Relaxed structures: Ibam SiS2(110) on I4/mmm Bi2O2Se(103)

4 cells of SiS2(110) on 4 of Bi2O2Se(103), with [1-13] along [33-1]; the film is strained by +4.7% and +3.0% in the plane and −1.3% along its normal. The learned potential PET-MAD placed the film on the substrate, for up to three pairs of terminations. DFT then relaxed up to 6 Å on each side of the interface, with the rest of the substrate held and the rest of the film rigid, and the same atoms of each slab alone.

The interface (64 Bi, 64 O, 64 S, 32 Se and 32 Si atoms), relaxed in r2SCAN+rVV10:
256
Lattice="-5.8267 8.4443 0 -9.7112 -8.4443 0 0 0 53.76" pbc="T T F"
O -11.682 -1.759 6.596
O -7.798 -1.759 6.596
O -3.913 -1.759 6.596
O -5.855 6.685 6.596
Bi -11.677 -3.998 7.125
Bi -7.792 -3.998 7.125
Bi -9.734 4.446 7.125
Bi -5.85 4.446 7.125
Se -9.724 -6.453 7.39
Bi -13.676 -0.922 7.429
Bi -9.791 -0.922 7.429
Bi -5.907 -0.922 7.429
Bi -2.022 -0.922 7.429
Se -11.666 1.992 7.39
Se -7.781 1.991 7.39
Se -3.897 1.992 7.39
O -9.732 -3.067 7.934
O -5.847 -3.067 7.934
O -7.789 5.377 7.934
O -3.905 5.377 7.934
O -11.663 -4.306 9.32
O -7.778 -4.306 9.32
O -9.721 4.138 9.32
O -5.836 4.138 9.32
Bi -7.773 -6.596 9.723
Bi -9.715 1.848 9.723
Bi -5.831 1.848 9.723
Bi -1.947 1.848 9.723
Se -11.628 -0.81 9.954
Se -7.743 -0.81 9.954
Se -3.859 -0.81 9.954
Se -5.801 7.634 9.954
Bi -9.722 -3.462 10.273
Bi -5.838 -3.462 10.273
Bi -7.78 4.982 10.273
Bi -3.896 4.982 10.273
O -9.719 -5.647 10.741
O -11.661 2.798 10.741
O -7.777 2.798 10.741
O -3.892 2.798 10.741
O -13.596 1.405 12.105
O -9.711 1.405 12.105
O -5.827 1.405 12.105
O -1.942 1.405 12.105
Bi -13.596 -0.848 12.641
Bi -9.711 -0.848 12.641
Bi -5.827 -0.848 12.641
Bi -1.942 -0.848 12.641
Se -11.653 -3.487 12.808
Se -7.769 -3.487 12.808
Se -9.711 4.958 12.808
Se -5.827 4.957 12.808
Bi -9.711 -6.126 12.975
Bi -11.653 2.318 12.975
Bi -7.769 2.318 12.975
Bi -3.884 2.318 12.975
O -9.711 -8.379 13.511
O -11.653 0.065 13.511
O -7.769 0.065 13.511
O -3.884 0.065 13.511
O -13.596 -1.275 14.917
O -9.711 -1.275 14.917
O -5.827 -1.275 14.917
O -1.942 -1.275 14.917
Bi -9.711 -3.528 15.452
Bi -5.827 -3.528 15.452
Bi -7.769 4.916 15.452
Bi -3.885 4.916 15.452
Se -7.769 -6.167 15.62
Se -9.711 2.277 15.62
Se -5.827 2.277 15.62
Se -1.942 2.277 15.62
Bi -11.653 -0.362 15.787
Bi -7.769 -0.362 15.787
Bi -3.884 -0.362 15.787
Bi -5.827 8.082 15.787
O -11.653 -2.615 16.322
O -7.769 -2.615 16.322
O -3.884 -2.615 16.322
O -5.827 5.829 16.322
O -9.711 -3.955 17.728
O -5.827 -3.955 17.728
O -7.769 4.489 17.728
O -3.884 4.489 17.728
Bi -9.711 -6.208 18.264
Bi -11.653 2.236 18.264
Bi -7.769 2.236 18.264
Bi -3.884 2.236 18.264
Se -13.596 -0.403 18.431
Se -9.711 -0.403 18.431
Se -5.827 -0.403 18.431
Se -1.942 -0.403 18.431
Bi -11.653 -3.043 18.599
Bi -7.769 -3.043 18.599
Bi -3.884 -3.042 18.599
Bi -5.827 5.402 18.599
O -11.653 -5.296 19.134
O -7.769 -5.296 19.134
O -9.711 3.149 19.134
O -5.827 3.149 19.134
O -9.711 -6.636 20.54
O -11.653 1.809 20.54
O -7.769 1.809 20.54
O -3.884 1.809 20.54
Bi -11.653 -0.444 21.075
Bi -7.769 -0.444 21.075
Bi -3.884 -0.444 21.075
Bi -5.827 8 21.075
Se -9.711 -3.084 21.243
Se -5.827 -3.084 21.243
Se -7.769 5.361 21.243
Se -3.885 5.361 21.243
Bi -7.769 -5.723 21.41
Bi -9.711 2.721 21.41
Bi -5.827 2.722 21.41
Bi -1.942 2.722 21.41
O -13.596 0.469 21.946
O -9.711 0.469 21.946
O -5.827 0.468 21.946
O -1.942 0.469 21.946
O -11.653 -0.91 23.317
O -7.735 -0.922 23.323
O -3.88 -0.925 23.312
O -5.82 7.54 23.318
Bi -11.62 -3.1 23.796
Bi -7.722 -3.102 23.821
Bi -3.83 -3.097 23.838
Bi -5.779 5.367 23.801
Se -3.945 2.662 24.056
Se -9.812 -5.768 24.156
Se -11.757 2.671 24.162
Se -7.867 2.672 24.151
Bi -13.541 0.028 24.299
Bi -9.68 0.017 24.333
Bi -5.8 0.013 24.3
Bi -1.922 0.053 24.279
O -9.688 -2.261 24.73
O -13.563 -2.248 24.731
O -7.741 6.202 24.747
O -5.792 -2.271 24.766
O -11.617 -3.523 26.105
O -7.724 -3.515 26.132
O -5.761 4.954 26.069
O -9.636 4.917 26.155
Bi -5.618 2.82 26.596
Bi -11.387 -5.65 26.652
Bi -7.488 -5.646 26.692
Se -7.766 -0.165 26.675
Se -3.838 -0.228 26.683
Se -11.627 -0.14 26.687
Bi -9.375 2.79 26.669
Se -5.865 8.291 26.693
Bi -13.532 -2.59 26.938
Bi -9.651 -2.566 26.935
Bi -7.683 6.023 26.944
Bi -5.743 -2.572 26.963
O -9.649 -4.811 27.536
O -7.545 3.566 27.476
O -3.86 3.676 27.501
O -5.76 -4.784 27.557
S -13.769 -0.351 29.744
S -3.518 1.727 29.801
S -9.057 3.794 29.842
S -8.289 -2.412 29.902
S -11.765 -3.214 30.69
S -6.943 0.954 30.788
S -1.631 -1.199 30.85
S -6.551 -5.441 31.042
Si -9.904 -2.339 31.32
Si -12.575 -1.291 31.258
Si -15.263 -0.3 31.296
Si -2.404 0.759 31.338
Si -5.049 1.85 31.292
Si -7.744 2.881 31.29
Si -7.25 -3.464 31.459
Si -10.455 3.878 31.453
S -5.845 3.819 31.683
S -10.204 -6.799 31.782
S -10.685 -0.39 31.76
S -5.346 -2.586 31.894
S -14.063 -1.257 32.811
S -8.828 -3.314 32.91
S -3.918 0.892 32.865
S -9.174 2.95 32.911
S -11.839 -4.423 34.512
S -6.981 -0.199 34.513
S -12.322 1.906 34.514
S -7.466 6.135 34.514
S -9.886 -7.3 35.622
S -5.03 -3.078 35.622
S -10.371 -0.967 35.622
S -5.516 3.255 35.622
Si -7.984 -6.396 36.058
Si -10.65 -5.339 36.057
Si -3.129 -2.173 36.058
Si -5.795 -1.117 36.057
Si -8.47 -0.062 36.058
Si -11.136 0.994 36.057
Si -3.614 4.16 36.058
Si -6.28 5.217 36.057
S -8.749 -4.434 36.494
S -3.893 -0.212 36.494
S -9.234 1.899 36.494
S -4.379 6.122 36.494
S -7.282 -0.969 37.604
S -12.623 1.142 37.604
S -2.426 3.253 37.604
S -7.767 5.364 37.604
S -5.376 -3.836 39.258
S -10.717 -1.725 39.258
S -0.521 0.387 39.258
S -5.862 2.498 39.258
S -8.764 -4.591 40.37
S -3.908 -0.368 40.37
S -9.249 1.743 40.37
S -4.394 5.965 40.37
Si -6.862 -3.686 40.806
Si -9.528 -2.629 40.805
Si -12.204 -1.575 40.806
Si -14.869 -0.518 40.805
Si -2.007 0.537 40.806
Si -4.673 1.593 40.805
Si -7.348 2.647 40.806
Si -10.014 3.704 40.805
S -7.627 -1.724 41.242
S -12.968 0.387 41.242
S -2.771 2.498 41.242
S -8.112 4.609 41.242
S -5.674 -4.593 42.352
S -11.015 -2.481 42.352
S -0.818 -0.37 42.352
S -6.16 1.741 42.352
S -9.137 -5.522 44.044
S -4.282 -1.3 44.044
S -9.623 0.811 44.044
S -4.767 5.033 44.044
S -7.667 -2.056 45.224
S -13.008 0.055 45.224
S -2.812 2.167 45.224
S -8.153 4.278 45.224
Si -7.943 -6.411 45.597
Si -10.614 -5.357 45.599
Si -3.087 -2.189 45.597
Si -5.759 -1.134 45.599
Si -8.428 -0.077 45.597
Si -11.1 0.977 45.599
Si -3.573 4.145 45.597
Si -6.244 5.199 45.599
S -11.381 -3.389 46.01
S -6.526 0.833 46.01
S -11.867 2.945 46.01
S -7.011 7.167 46.01
S -9.417 -6.236 47.15
S -4.561 -2.014 47.15
S -9.902 0.097 47.15
S -5.047 4.319 47.15

The strained slab of Ibam SiS2(110) alone (64 S and 32 Si atoms), relaxed in r2SCAN+rVV10:
96
Lattice="-5.8267 8.4443 0 -9.7112 -8.4443 0 0 0 30.72" pbc="T T F"
S -8.501 -2.637 6.641
S -13.841 -0.526 6.642
S -3.644 1.585 6.643
S -8.986 3.696 6.641
S -6.531 -5.459 7.82
S -11.872 -3.348 7.82
S -1.675 -1.237 7.821
S -7.016 0.874 7.82
Si -7.291 -3.485 8.201
Si -9.963 -2.434 8.203
Si -12.632 -1.374 8.202
Si -15.303 -0.323 8.204
Si -2.435 0.738 8.203
Si -5.107 1.787 8.204
Si -7.776 2.848 8.201
Si -10.448 3.899 8.203
S -10.235 -6.783 8.556
S -5.38 -2.56 8.555
S -10.721 -0.449 8.555
S -5.865 3.772 8.555
S -8.755 -3.291 9.762
S -14.096 -1.18 9.763
S -3.899 0.931 9.764
S -9.24 3.042 9.762
S -11.8 -4.417 11.445
S -6.944 -0.194 11.445
S -12.286 1.916 11.445
S -7.43 6.14 11.445
S -9.851 -7.294 12.551
S -4.996 -3.071 12.551
S -10.337 -0.96 12.551
S -5.481 3.262 12.551
Si -7.95 -6.389 12.987
Si -10.616 -5.332 12.986
Si -3.094 -2.167 12.987
Si -5.76 -1.11 12.986
Si -8.435 -0.056 12.987
Si -11.101 1.001 12.986
Si -3.58 4.167 12.987
Si -6.245 5.223 12.986
S -8.714 -4.427 13.423
S -3.859 -0.205 13.423
S -9.2 1.906 13.423
S -4.344 6.128 13.423
S -7.247 -0.963 14.532
S -12.588 1.149 14.532
S -2.391 3.26 14.532
S -7.733 5.371 14.532
S -5.342 -3.829 16.187
S -10.683 -1.718 16.187
S -0.486 0.393 16.187
S -5.827 2.504 16.187
S -8.729 -4.584 17.299
S -3.874 -0.362 17.299
S -9.215 1.75 17.299
S -4.359 5.972 17.299
Si -6.828 -3.679 17.735
Si -9.494 -2.622 17.734
Si -12.169 -1.568 17.735
Si -14.835 -0.511 17.734
Si -1.972 0.543 17.735
Si -4.638 1.6 17.734
Si -7.313 2.654 17.735
Si -9.979 3.711 17.734
S -7.592 -1.717 18.171
S -12.934 0.394 18.171
S -2.737 2.505 18.171
S -8.078 4.616 18.171
S -5.639 -4.586 19.28
S -10.981 -2.475 19.28
S -0.784 -0.364 19.28
S -6.125 1.747 19.28
S -9.103 -5.516 20.973
S -4.247 -1.293 20.973
S -9.588 0.818 20.973
S -4.733 5.04 20.973
S -7.633 -2.049 22.153
S -12.974 0.062 22.153
S -2.777 2.173 22.153
S -8.118 4.284 22.153
Si -7.908 -6.404 22.526
Si -10.58 -5.35 22.527
Si -3.053 -2.182 22.526
Si -5.724 -1.128 22.527
Si -8.394 -0.071 22.526
Si -11.065 0.984 22.527
Si -3.538 4.152 22.526
Si -6.21 5.206 22.527
S -11.347 -3.382 22.939
S -6.491 0.84 22.939
S -11.832 2.951 22.939
S -6.977 7.173 22.939
S -9.382 -6.23 24.079
S -4.527 -2.007 24.079
S -9.868 0.104 24.079
S -5.012 4.326 24.079
